Relaxed surfaces of Rb2Ba2TeMn3O12 (P-3m1)

Miller indices refer to the conventional cell with roughly a = 5.8 Å, c = 10.0 Å. A slab's termination, or an adsorbate's site, needn't be the most stable one. Unless it was free, the lattice is the bulk crystal's, which may come from another functional.

A (10-10) slab (8 Ba, 12 Mn, 48 O, 8 Rb and 4 Te atoms), relaxed in r2SCAN+U with the first 40 atoms held:
80
Lattice="5.8636 0 0 0 9.9614 0 0 0 34.5158" pbc="T T F"
Rb 2.932 1.288 13.027
Ba 2.932 6.404 13.027
O 0 1.27 13.252
O 0 6.205 13.265
O 1.259 3.756 13.992
O 4.605 3.756 13.992
O 1.271 8.692 13.986
O 4.593 8.692 13.986
Te 0 0 14.719
Mn 0 2.593 14.719
Mn 0 4.981 14.719
Mn 0 7.368 14.719
O 1.259 6.205 15.446
O 4.605 6.205 15.446
O 1.271 1.27 15.453
O 4.593 1.27 15.453
O 0 3.756 16.173
O 0 8.692 16.187
Ba 2.932 3.557 16.412
Rb 2.932 8.673 16.412
Rb 0 1.288 18.104
Ba 0 6.404 18.104
O 2.932 1.27 18.329
O 2.932 6.205 18.343
O 1.673 3.756 19.069
O 4.191 3.756 19.069
O 1.661 8.691 19.063
O 4.203 8.691 19.063
Te 2.932 0 19.796
Mn 2.932 2.593 19.796
Mn 2.932 4.981 19.796
Mn 2.932 7.368 19.796
O 1.661 1.27 20.53
O 4.203 1.27 20.53
O 1.673 6.205 20.523
O 4.191 6.205 20.523
O 2.932 3.756 21.25
O 2.932 8.691 21.264
Ba 0 3.557 21.489
Rb 0 8.673 21.489
Rb 0 1.702 7.838
O 2.932 1.561 8.099
O 2.932 6.462 8.245
Ba 0 6.443 8.395
O 1.648 8.939 8.849
O 4.216 8.939 8.849
O 1.626 4.075 8.993
O 4.238 4.075 8.993
Te 2.932 0.273 9.519
Mn 2.932 2.881 9.596
Mn 2.932 7.663 9.638
Mn 2.932 5.25 9.688
O 1.657 1.546 10.283
O 4.207 1.546 10.283
O 1.68 6.505 10.426
O 4.184 6.505 10.426
O 2.932 9.034 11.042
O 2.932 3.988 11.121
Rb 0 8.935 11.319
Ba 0 3.556 11.385
Ba 2.932 6.406 23.131
Rb 2.932 1.026 23.197
O 0 5.974 23.395
O 0 0.928 23.473
O 1.252 3.457 24.09
O 4.612 3.457 24.09
O 1.275 8.416 24.232
O 4.588 8.416 24.232
Mn 0 4.712 24.828
Mn 0 2.299 24.878
Mn 0 7.081 24.919
Te 0 9.689 24.997
O 1.306 5.887 25.522
O 4.558 5.887 25.522
O 1.284 1.023 25.666
O 4.58 1.023 25.666
Ba 2.932 3.518 26.121
O 0 3.499 26.27
O 0 8.401 26.417
Rb 2.932 8.26 26.677

A (01-12) slab (8 Ba, 12 Mn, 48 O, 8 Rb and 4 Te atoms, net moment 2 μB), relaxed in r2SCAN+U with the first 34 atoms held:
80
Lattice="5.8636 0 0 0 14.2244 0 0 0 30.1496" pbc="T T F"
O 1.259 2.384 12.263
O 4.605 2.384 12.263
O 1.661 9.46 12.291
O 4.203 9.46 12.291
Ba 0 7.173 13.252
Rb 2.932 14.191 13.349
O 0 0.114 13.519
Mn 0 2.089 13.602
O 2.932 7.204 13.561
Mn 2.932 9.056 13.749
O 0 3.941 13.79
O 2.932 11.031 13.832
Rb 0 11.179 14.002
Ba 2.932 3.972 14.099
O 1.271 1.686 15.061
O 4.593 1.686 15.061
O 1.673 8.761 15.089
O 4.191 8.761 15.089
Te 0 0.272 15.454
Mn 2.932 7.385 15.454
O 1.673 6.008 15.818
O 4.191 6.008 15.818
O 1.271 13.084 15.846
O 4.593 13.084 15.846
Ba 2.932 10.797 16.808
Rb 0 3.591 16.905
O 2.932 3.738 17.075
O 0 10.828 17.117
Mn 2.932 5.713 17.158
O 2.932 7.565 17.346
Mn 0 12.681 17.305
O 0 0.431 17.388
Rb 2.932 0.578 17.558
Ba 0 7.596 17.655
O 1.141 8.429 7.623
O 2.917 1.787 7.86
Te 0.075 6.984 8.054
Mn 2.945 0.239 8.452
O 1.275 5.629 8.64
O 4.534 5.533 8.693
O 1.687 13.147 8.757
O 4.219 13.154 8.769
Rb 0.072 10.738 9.127
Ba 2.899 3.547 9.802
O 5.772 7.353 9.936
O 5.852 3.495 10.034
O 2.958 10.745 9.957
Mn 2.952 12.707 10.03
Mn 5.794 5.347 10.074
O 2.941 0.426 10.275
Rb 2.878 7.509 10.392
Ba 0.008 0.188 10.736
O 4.583 5.128 11.484
O 1.208 5.162 11.476
O 1.667 12.293 11.482
O 4.208 12.303 11.503
Mn 5.859 3.766 11.888
Te 2.938 10.869 11.882
O 4.174 5.319 18.642
O 1.635 5.36 18.632
O 1.333 12.42 18.598
O 4.687 12.389 18.699
O 1.632 9.781 18.937
Te 2.865 3.903 19.05
Mn 0.256 10.878 18.972
O 4.178 2.437 19.298
O 1.569 2.57 19.397
O 4.781 9.577 19.391
Ba 0.188 0.478 20.052
Rb 2.788 7.498 20.363
Ba 2.994 11.753 20.599
O 2.828 0.296 20.732
Mn 3.336 1.968 20.9
O 3.032 4.06 20.94
O 0.32 11.002 20.925
Mn 5.353 9.442 21.075
Rb 5.847 4.523 21.188
O 0.174 7.962 21.218
O 4.696 1.885 21.885
O 3.978 9.638 21.952

A (11-24) slab (12 Ba, 18 Mn, 72 O, 12 Rb and 6 Te atoms), relaxed in r2SCAN+U with the first 48 atoms held:
120
Lattice="10.1541 0 0 0.0001 15.3869 0 0 0 27.3199" pbc="T T F"
Ba 1.692 4.4 11.626
O 8.7 0.452 11.746
Rb 1.692 12.006 11.729
O 6.545 11.995 11.743
O 6.531 4.272 11.778
Rb 3.385 8.104 11.795
O 8.686 8.116 11.781
Ba 3.385 0.323 11.898
O 0.727 1.411 12.561
O 4.35 5.231 12.593
O 0.734 9.085 12.604
O 4.343 12.963 12.566
Mn 0 15.086 12.632
Mn 5.077 3.479 12.711
Te 5.077 11.172 12.711
O 5.804 1.727 12.829
Mn 0 7.259 12.79
O 9.42 13.26 12.818
O 9.427 5.547 12.861
O 5.811 9.382 12.856
Ba 6.769 6.635 13.524
O 3.623 2.686 13.644
O 1.468 14.229 13.641
Rb 6.769 14.241 13.627
O 1.454 6.506 13.676
Rb 8.462 10.339 13.693
O 3.609 10.35 13.679
Ba 8.462 2.558 13.796
Mn 5.077 1.934 14.53
O 5.804 3.646 14.459
O 9.427 7.466 14.491
O 5.811 11.319 14.502
O 9.42 15.198 14.464
Mn 0 5.713 14.609
Te 0 13.407 14.609
O 4.343 0.108 14.716
O 0.727 3.961 14.727
Mn 5.077 9.493 14.688
O 4.35 7.781 14.759
O 0.734 11.616 14.754
Ba 1.692 8.869 15.422
Rb 1.692 1.088 15.525
O 6.545 1.077 15.539
O 8.7 4.921 15.542
O 6.531 8.741 15.574
Rb 3.385 12.573 15.591
O 8.686 12.585 15.577
Ba 3.385 4.792 15.694
O 0.748 3.409 7.851
O 0.705 11.293 7.999
Rb 3.39 2.856 8.211
O 8.206 3.179 8.192
O 5.202 0.587 8.317
O 8.188 11.381 8.304
Ba 3.253 10.64 8.52
Mn 9.704 2.678 8.652
Te 4.83 6.582 8.673
O 4.334 8.411 8.711
Mn 9.553 10.614 8.701
O 9.668 0.948 8.998
O 9.429 8.836 8.965
O 5.715 12.729 8.979
Mn 5.014 14.461 8.978
O 5.708 4.539 9.116
Rb 8.437 5.638 9.795
O 3.511 5.743 9.795
O 3.626 13.647 9.866
Ba 6.787 2.098 10.084
Rb 6.706 9.438 10.063
O 1.706 9.527 10.077
Ba 8.492 13.601 10.208
O 1.915 1.787 10.287
O 5.805 6.758 10.345
O 9.676 2.999 10.435
O 9.517 10.758 10.52
O 5.837 14.616 10.608
Mn 0.308 1.244 10.713
Mn 5.079 12.846 10.708
Mn 5.078 4.935 10.765
Te 0.125 8.886 10.772
O 4.361 11.046 10.891
O 4.351 3.236 11.002
O 0.683 7.06 10.95
O 0.746 14.781 10.996
O 4.373 2.124 16.346
O 0.767 5.959 16.331
O 4.39 9.809 16.37
O 0.718 13.526 16.431
Te 4.939 0.308 16.546
Mn 10.125 4.27 16.565
Mn 0.011 11.724 16.608
O 9.457 9.943 16.697
O 5.806 6.283 16.751
Mn 5.209 8.146 16.757
O 5.714 13.844 16.845
O 9.377 2.438 16.944
Ba 6.792 11.025 17.213
O 3.357 15.051 17.242
Rb 8.502 15.115 17.23
O 1.488 10.918 17.43
Rb 6.727 3.438 17.498
Ba 8.314 7.036 17.518
O 1.489 3.437 17.565
O 3.897 7.397 17.938
O 6.273 8.697 18.059
O 9.439 4.665 18.214
O 4.177 4.698 18.263
Mn 5.041 6.103 18.349
Mn 0.122 10.082 18.321
O 9.55 11.814 18.344
O 5.779 0.411 18.359
O 0.693 0.754 18.59
Te 0.162 2.564 18.633
Mn 5.679 14.028 18.662
Ba 1.829 13.928 18.801
O 0.052 8.545 18.966
Rb 1.674 6.102 19.134
O 7.059 13.303 19.089
O 6.243 6.064 19.437
O 4.379 13.357 19.384

A (10-12) slab (8 Ba, 12 Mn, 48 O, 8 Rb and 4 Te atoms), relaxed in r2SCAN+U with the first 34 atoms held:
80
Lattice="5.8636 0 0 0 14.2245 0 0 0 30.159" pbc="T T F"
O 1.661 2.986 12.257
O 4.203 2.986 12.257
O 1.259 10.126 12.295
O 4.605 10.126 12.295
Rb 0 5.462 13.412
O 0 12.359 13.534
Ba 2.932 12.669 13.508
O 2.932 5.289 13.556
Te 2.932 3.352 13.678
Mn 0 10.464 13.678
O 2.932 1.415 13.799
Ba 2.932 8.259 13.847
O 0 8.569 13.822
Rb 0 1.242 13.943
O 1.661 3.717 15.098
O 4.203 3.717 15.098
O 1.259 10.803 15.061
O 4.605 10.803 15.061
Mn 0 12.136 15.382
Mn 2.932 5.168 15.529
O 1.271 13.587 15.813
O 4.593 13.587 15.813
O 1.673 6.501 15.85
O 4.191 6.501 15.85
Rb 2.932 1.837 16.968
O 0 1.664 17.112
O 2.932 8.735 17.089
Ba 0 9.045 17.064
Mn 2.932 6.84 17.233
Te 0 13.952 17.233
Ba 0 4.635 17.402
O 2.932 4.945 17.377
O 0 12.015 17.354
Rb 2.932 11.842 17.499
O 2.935 11.077 7.52
O 5.861 3.627 7.802
Mn 5.862 5.202 8.286
Mn 2.931 12.492 8.338
O 1.25 6.599 8.624
O 4.611 6.6 8.625
O 1.625 13.752 8.808
O 4.237 13.751 8.808
Rb 2.931 9.043 9.353
Ba 5.863 1.664 9.678
O 2.931 1.737 10.015
Te 5.863 7.067 10.039
O 0 8.99 9.967
O 5.862 5.056 10.148
Mn 2.931 14.06 10.107
O 2.93 12.108 10.168
Rb 2.931 4.945 10.475
Ba 5.863 12.136 10.601
O 1.671 0.148 11.529
O 4.191 0.147 11.528
O 1.273 7.362 11.464
O 4.59 7.363 11.464
Mn 2.931 1.521 11.833
Mn 0 8.813 11.95
O 1.283 0.063 18.635
O 4.236 7.149 18.564
O 1.712 7.184 18.648
O 4.601 0.07 18.681
Mn 2.991 8.496 18.978
Mn 5.84 1.557 19.11
O 1.296 2.884 19.201
O 4.393 9.898 19.287
O 4.608 2.85 19.5
O 1.855 9.952 19.579
Ba 3.155 5.081 20.197
Rb 0.188 12.308 20.501
O 0.117 5.008 20.609
Ba 2.929 0.992 20.709
Mn 0.474 3.31 20.775
O 0.183 1.313 20.901
O 3.124 8.312 20.908
Te 3.366 10.292 20.855
O 2.979 12.105 20.853
Rb 0.175 7.836 21.074
O 1.952 3.297 21.694
O 4.627 10.279 22.165

A (11-23) slab (20 Ba, 30 Mn, 120 O, 20 Rb and 10 Te atoms), relaxed in r2SCAN+U with the first 78 atoms held:
200
Lattice="10.1541 0 0 0.0002 26.5774 0 0 0 27.4055" pbc="T T F"
O 9.42 5.674 11.617
O 4.343 18.963 11.617
Ba 6.769 12.562 11.662
Ba 1.693 25.851 11.662
O 1.454 12.413 11.794
O 6.531 25.702 11.794
O 4.343 5.932 11.91
O 9.42 19.221 11.91
Mn 5.077 7.766 11.986
Mn 0 21.054 11.986
O 5.804 9.471 12.16
O 0.727 22.759 12.16
O 8.686 2.929 12.345
O 3.61 16.218 12.345
Rb 3.385 2.916 12.357
Rb 8.462 16.204 12.357
O 0.727 9.744 12.47
O 5.804 23.033 12.47
Mn 0 11.496 12.604
Mn 5.077 24.784 12.604
O 9.427 13.247 12.737
O 4.35 26.535 12.737
Rb 1.692 6.787 12.85
O 6.545 6.773 12.862
O 1.468 20.062 12.862
Rb 6.769 20.076 12.85
O 9.427 0.232 13.047
O 4.35 13.521 13.047
Mn 0 1.937 13.222
Mn 5.077 15.226 13.222
O 0.734 3.77 13.298
O 5.811 17.059 13.298
O 8.7 10.578 13.414
O 3.623 23.866 13.414
Ba 3.385 10.429 13.546
Ba 8.462 23.717 13.546
O 5.811 4.028 13.59
O 0.734 17.317 13.59
Te 5.077 5.821 13.703
Te 0 19.11 13.703
O 4.343 7.615 13.815
O 9.42 20.903 13.815
Ba 6.769 1.214 13.86
Ba 1.692 14.503 13.86
O 1.454 1.065 13.991
O 6.531 14.354 13.991
O 9.42 7.873 14.107
O 4.343 21.161 14.107
Mn 0 9.706 14.184
Mn 5.077 22.995 14.184
O 0.727 11.411 14.358
O 5.804 24.7 14.358
O 3.609 4.87 14.543
O 8.687 18.158 14.543
Rb 8.462 4.856 14.555
Rb 3.385 18.145 14.555
O 5.804 11.685 14.668
O 0.727 24.974 14.668
Mn 0 0.147 14.802
Mn 5.077 13.436 14.802
O 9.427 1.899 14.935
O 4.35 15.187 14.935
Rb 6.769 8.727 15.048
Rb 1.692 22.016 15.048
O 1.468 8.714 15.06
O 6.545 22.003 15.06
O 4.35 2.172 15.245
O 9.427 15.461 15.245
Mn 5.077 3.877 15.419
Mn 0 17.166 15.419
O 5.811 5.711 15.496
O 0.734 19 15.496
O 3.623 12.518 15.612
O 8.7 25.807 15.612
Ba 8.462 12.369 15.744
Ba 3.385 25.658 15.744
O 0.734 5.969 15.788
O 5.811 19.258 15.788
O 0.258 9.325 7.921
O 5.335 22.613 7.921
O 0.895 6.02 8.137
O 5.972 19.308 8.137
Rb 8.479 11.495 8.15
O 3.271 12.081 8.209
Rb 3.402 24.784 8.15
O 8.348 25.369 8.209
Mn 0.113 7.711 8.349
Mn 5.19 21 8.349
O 4.892 9.868 8.497
O 9.969 23.157 8.497
Rb 1.413 2.368 8.56
O 5.925 12.743 8.579
Rb 6.49 15.657 8.56
O 0.848 26.032 8.579
Mn 4.737 11.584 8.72
Mn 9.814 24.872 8.72
O 8.832 6.824 9.018
O 3.755 20.113 9.018
Te 4.966 1.972 9.109
Te 10.043 15.26 9.109
O 0.702 13.147 9.231
O 5.779 26.435 9.231
O 4.203 3.697 9.334
O 9.28 16.986 9.334
Ba 3.41 6.285 9.495
Ba 8.487 19.573 9.495
O 9.454 3.999 9.701
O 4.377 17.288 9.701
Mn 0.038 5.826 9.761
Ba 1.788 10.483 9.844
Mn 5.115 19.115 9.761
Ba 6.866 23.771 9.844
O 3.562 0.949 9.958
O 0.816 7.595 10.021
O 8.639 14.238 9.958
O 5.893 20.884 10.021
O 7.02 10.275 10.087
O 1.943 23.563 10.087
Rb 8.387 0.817 10.244
Rb 3.31 14.106 10.244
O 5.884 7.737 10.323
Mn 5.421 9.593 10.326
O 0.807 21.026 10.323
Mn 0.344 22.881 10.326
O 4.517 11.328 10.479
O 9.594 24.617 10.479
O 1.48 4.824 10.671
Rb 6.793 4.801 10.651
Rb 1.716 18.089 10.651
O 6.557 18.113 10.671
O 5.808 1.877 10.84
O 0.731 15.166 10.84
O 9.454 11.538 10.86
Mn 0.017 13.243 10.891
O 4.377 24.827 10.86
Mn 5.095 26.532 10.891
O 3.672 8.609 11.12
O 8.75 21.898 11.12
O 0.722 2.092 11.366
Ba 8.382 8.507 11.44
O 5.799 15.381 11.366
Ba 3.305 21.796 11.44
Te 10.145 3.888 11.506
Te 5.068 17.177 11.506
Ba 1.955 3.07 15.819
Ba 7.032 16.359 15.819
Te 10.025 7.787 15.941
Te 4.948 21.076 15.941
O 6.633 3.055 16.019
O 9.465 9.631 16.021
O 1.556 16.343 16.019
O 4.389 22.919 16.021
O 0.784 0.18 16.506
O 8.478 7.005 16.541
O 5.861 13.469 16.506
O 3.401 20.294 16.541
Rb 3.503 7.119 16.603
Mn 5.072 11.741 16.561
Rb 8.58 20.408 16.603
Mn 10.149 25.03 16.561
O 4.365 9.874 16.706
O 9.443 23.162 16.706
O 6.113 0.466 17.247
O 4.589 3.956 17.186
Rb 1.758 10.769 17.243
O 1.037 13.754 17.247
O 9.666 17.245 17.186
Rb 6.835 24.058 17.243
O 6.627 10.81 17.346
O 1.55 24.098 17.346
Mn 5.523 2.385 17.356
Mn 0.446 15.674 17.356
Mn 0.622 5.685 17.582
Mn 5.699 18.974 17.582
O 0.699 7.489 17.737
O 5.776 20.777 17.737
Ba 8.671 1.127 17.783
Ba 3.595 14.416 17.782
O 2.028 4.966 17.909
Ba 6.899 5.49 17.936
O 7.105 18.255 17.909
Ba 1.822 18.778 17.936
O 9.533 4.678 17.961
O 4.456 17.967 17.961
O 5.891 7.978 18.058
O 0.814 21.267 18.058
O 4.337 11.978 18.183
O 9.414 25.266 18.183
O 9.421 12.028 18.306
O 4.344 25.317 18.306
Te 5.394 9.746 18.355
Te 0.317 23.035 18.355
O 4.212 1.454 18.466
O 9.289 14.743 18.466
Mn 5.167 0.071 18.648
O 6.669 2.826 18.565
Mn 0.09 13.36 18.648
O 1.592 16.114 18.565
O 6.094 0.044 19.924
O 1.017 13.333 19.924

A (11-23) slab (20 Ba, 30 Mn, 120 O, 20 Rb and 10 Te atoms), relaxed in r2SCAN+U with the first 76 atoms held:
200
Lattice="10.1541 0 0 0.0002 26.5774 0 0 0 26.7036" pbc="T T F"
Mn 5.077 0.298 11.284
Mn 0 13.587 11.284
O 5.804 2.003 11.458
O 0.727 15.292 11.458
O 3.609 8.751 11.644
O 8.687 22.039 11.644
Rb 8.462 8.737 11.656
Rb 3.385 22.026 11.656
O 0.727 2.277 11.769
O 5.804 15.566 11.769
Mn 0 4.028 11.902
Mn 5.077 17.317 11.902
O 9.427 5.78 12.035
O 4.35 19.068 12.035
Rb 6.769 12.608 12.148
Rb 1.692 25.897 12.148
O 1.468 12.595 12.16
O 6.545 25.883 12.16
O 4.35 6.053 12.345
O 9.427 19.342 12.345
Mn 5.077 7.758 12.52
Mn 0 21.047 12.52
O 5.811 9.592 12.596
O 0.734 22.88 12.596
O 8.7 3.11 12.712
O 3.623 16.399 12.712
Ba 3.385 2.962 12.844
Ba 8.462 16.25 12.844
O 0.734 9.85 12.889
O 5.811 23.139 12.889
Te 0 11.643 13.001
Te 5.077 24.932 13.001
O 4.343 0.147 13.113
O 9.42 13.436 13.113
Ba 1.692 7.036 13.158
Ba 6.769 20.324 13.158
O 6.531 6.887 13.289
O 1.454 20.175 13.289
O 9.42 0.405 13.405
O 4.343 13.694 13.405
Mn 0 2.239 13.482
Mn 5.077 15.528 13.482
O 0.727 3.944 13.656
O 5.804 17.233 13.656
O 8.686 10.691 13.841
O 3.61 23.98 13.841
Rb 3.385 10.677 13.853
Rb 8.462 23.966 13.853
O 5.804 4.218 13.966
O 0.727 17.506 13.966
Mn 5.077 5.969 14.1
Mn 0 19.258 14.1
O 4.35 7.72 14.233
O 9.427 21.009 14.233
Rb 6.769 1.26 14.346
Rb 1.692 14.549 14.346
O 1.467 1.247 14.358
O 6.545 14.535 14.358
O 9.427 7.994 14.543
O 4.35 21.282 14.543
Mn 0 9.699 14.717
Mn 5.077 22.987 14.717
O 0.734 11.532 14.794
O 5.811 24.821 14.794
O 3.623 5.051 14.91
O 8.7 18.34 14.91
Ba 8.462 4.902 15.042
Ba 3.385 18.191 15.042
O 5.811 11.79 15.086
O 0.734 25.079 15.086
Te 0 0.295 15.199
Te 5.077 13.583 15.199
O 9.42 2.088 15.311
O 4.343 15.376 15.311
Ba 6.769 8.976 15.355
Ba 1.692 22.265 15.355
O 4.841 5.324 7.388
O 9.917 18.612 7.387
O 4.252 2.263 7.984
O 9.329 15.551 7.984
Mn 5.132 3.878 8.104
Mn 0.055 17.167 8.104
Te 9.933 7.71 8.354
Te 4.856 20.998 8.355
O 0.82 5.481 8.54
O 5.897 18.77 8.54
O 9.419 9.484 8.645
O 5.844 12.69 8.617
O 4.342 22.773 8.644
O 0.768 25.979 8.617
O 3.172 12.504 8.677
O 8.249 25.793 8.677
Ba 8.419 11.853 8.829
Ba 3.342 25.142 8.829
O 4.429 9.955 8.944
O 9.506 23.244 8.944
O 6.535 2.982 8.98
Mn 4.554 11.759 9.046
O 1.458 16.271 8.98
Mn 9.631 25.048 9.046
Ba 1.815 3.142 9.124
Ba 6.892 16.431 9.123
O 8.663 6.652 9.319
O 3.586 19.94 9.319
Rb 3.434 6.696 9.364
Rb 8.511 19.985 9.364
O 5.718 0.324 9.583
O 0.641 13.613 9.583
Mn 5.046 2.098 9.667
Mn 10.123 15.387 9.667
O 4.368 3.942 9.808
O 9.445 17.23 9.807
O 0.764 7.586 10.018
O 5.841 20.874 10.018
Mn 0.053 5.711 10.138
Rb 1.659 10.368 10.134
Mn 5.13 19 10.138
Rb 6.736 23.657 10.134
O 9.422 3.994 10.184
O 6.8 10.421 10.163
O 4.345 17.282 10.184
O 1.723 23.71 10.163
O 3.584 1.193 10.557
Ba 8.207 1.323 10.574
O 8.661 14.481 10.557
Ba 3.13 14.612 10.574
O 5.781 7.833 10.689
O 0.704 21.121 10.689
Te 5.225 9.676 10.756
O 4.428 11.534 10.839
Te 0.149 22.965 10.756
O 9.506 24.822 10.839
Ba 6.889 5.107 11.041
Ba 1.812 18.396 11.041
O 1.474 4.906 11.102
O 6.551 18.195 11.102
O 9.426 11.73 11.208
O 4.349 25.019 11.208
O 1.5 8.85 15.362
O 6.577 22.139 15.362
O 4.348 2.355 15.604
O 9.425 15.644 15.603
Mn 5.098 4.203 15.73
Mn 0.021 17.492 15.729
O 5.841 5.916 15.861
O 0.764 19.205 15.861
O 3.602 12.614 16.052
O 8.679 25.903 16.052
O 0.767 6.196 16.263
Rb 8.425 12.563 16.308
O 5.845 19.485 16.263
Rb 3.348 25.852 16.308
O 9.51 9.75 16.443
O 4.433 23.038 16.443
Mn 0.194 8.07 16.521
Mn 5.271 21.359 16.521
Rb 1.712 3.186 16.676
O 6.516 3.225 16.669
O 4.333 9.824 16.684
O 1.439 16.514 16.669
Rb 6.789 16.475 16.675
O 9.411 23.113 16.685
Mn 5.049 11.636 16.936
Mn 10.126 24.925 16.936
O 0.683 0.167 17.003
O 5.761 13.456 17.003
Ba 3.262 6.927 17.077
Ba 8.339 20.216 17.076
Ba 1.711 10.961 17.314
Ba 6.788 24.25 17.314
Te 4.979 2.178 17.402
Te 10.056 15.467 17.402
O 6.037 0.659 17.499
O 4.382 4.098 17.519
O 0.96 13.948 17.5
O 9.459 17.386 17.519
O 9.259 4.397 17.565
O 9.042 7.137 17.603
O 6.464 10.631 17.638
O 4.182 17.686 17.565
O 3.966 20.426 17.603
O 1.387 23.92 17.638
Mn 0.003 5.79 17.813
Mn 5.08 19.079 17.813
O 1.291 8.446 17.85
O 6.368 21.735 17.85
Rb 8.63 1.656 18.137
Rb 3.553 14.945 18.137
O 3.544 1.576 18.332
Mn 5.072 9.724 18.34
O 8.621 14.864 18.332
Mn 10.149 23.013 18.34
Rb 6.729 5.759 18.613
O 4.251 11.396 18.577
Rb 1.652 19.047 18.613
O 9.328 24.684 18.577
O 5.087 8.079 18.714
O 0.011 21.368 18.714
O 1.157 5.639 18.925
O 6.235 18.927 18.925

A (11-24) slab (12 Ba, 18 Mn, 72 O, 12 Rb and 6 Te atoms), relaxed in r2SCAN+U with the first 48 atoms held:
120
Lattice="10.1541 0 0 0.0001 15.3869 0 0 0 27.3534" pbc="T T F"
Ba 1.692 8.869 11.643
Rb 1.692 1.088 11.746
O 6.545 1.077 11.76
O 8.7 4.921 11.763
O 6.531 8.741 11.795
Rb 3.385 12.573 11.811
O 8.686 12.585 11.797
Ba 3.385 4.792 11.914
O 4.343 2.045 12.583
Mn 0 4.168 12.649
O 0.727 5.88 12.578
O 4.35 9.7 12.61
O 0.734 13.554 12.62
Te 5.077 0.255 12.728
Mn 5.077 7.948 12.728
O 9.42 2.342 12.835
O 5.804 6.196 12.846
Mn 0 11.728 12.806
O 9.427 10.016 12.877
O 5.811 13.851 12.873
Ba 6.769 11.104 13.541
Rb 6.769 3.323 13.644
O 1.467 3.311 13.658
O 3.623 7.155 13.661
O 1.454 10.975 13.693
O 3.609 14.819 13.695
Rb 8.462 14.808 13.709
Ba 8.462 7.027 13.812
O 5.811 0.401 14.518
O 9.42 4.28 14.481
Mn 5.077 6.403 14.547
O 5.804 8.115 14.476
O 9.427 11.935 14.508
Te 0 2.489 14.626
Mn 0 10.182 14.626
O 4.343 4.577 14.733
O 0.727 8.43 14.744
Mn 5.077 13.962 14.704
O 0.734 0.698 14.771
O 4.35 12.25 14.775
Ba 1.692 13.338 15.439
Rb 1.692 5.557 15.542
Rb 3.385 1.655 15.607
O 8.686 1.667 15.594
O 6.545 5.546 15.556
O 8.7 9.39 15.559
O 6.531 13.21 15.591
Ba 3.385 9.261 15.71
O 0.737 0.182 7.853
O 9.035 7.574 7.859
O 5.34 4.859 8.122
O 8.219 0.326 8.178
Rb 1.555 11.399 8.157
O 4.297 12.853 8.637
Mn 9.584 14.985 8.631
Ba 3.319 15.18 8.556
Te 5.057 11.082 8.704
Mn 4.999 3.468 8.928
O 5.681 1.739 8.992
Mn 0.06 7.597 8.979
O 9.446 13.212 8.965
O 0.767 9.089 9.168
O 5.878 9.113 9.155
O 8.933 4.947 9.269
O 1.149 6.312 9.423
Ba 6.875 6.66 9.534
O 3.633 10.275 9.708
O 3.581 2.673 9.87
O 1.699 13.939 10.031
Ba 8.419 2.662 10.125
Rb 8.426 10.128 10.095
Rb 6.716 13.969 10.085
O 9.357 7.366 10.535
O 5.849 11.302 10.456
O 9.528 15.199 10.454
O 5.757 3.684 10.592
Mn 9.988 5.528 10.564
Mn 5.045 1.926 10.725
Mn 5.099 9.406 10.79
Te 0.116 13.366 10.801
O 4.343 0.107 10.925
O 0.679 3.862 10.963
O 4.335 7.727 11.014
O 0.699 11.548 10.956
O 0.742 10.404 16.339
O 0.734 2.637 16.429
O 4.378 6.582 16.399
O 4.398 14.268 16.39
Mn 0.033 0.817 16.629
Te 4.961 4.764 16.552
Mn 10.132 8.724 16.564
O 5.874 10.764 16.818
Mn 5.243 12.603 16.79
O 9.475 14.447 16.762
O 5.703 2.93 16.898
O 9.382 6.828 16.898
Ba 6.812 0.082 17.228
O 3.379 4.192 17.324
Rb 8.515 4.163 17.268
Rb 6.805 8.003 17.259
O 1.496 0.072 17.485
O 1.444 7.856 17.646
Ba 8.356 11.471 17.818
O 3.929 11.819 17.932
O 6.299 13.184 18.084
O 4.31 9.041 18.186
O 9.353 9.017 18.199
O 9.55 1.005 18.361
O 5.787 4.917 18.387
Mn 5.018 10.534 18.375
Mn 0.078 14.663 18.426
Te 0.02 7.049 18.649
Mn 5.647 3.145 18.721
O 0.781 5.278 18.717
Ba 1.757 2.95 18.797
O 7.012 2.417 19.175
Rb 3.522 6.73 19.195
O 9.891 13.273 19.233
O 4.34 2.561 19.5
O 6.198 10.555 19.494
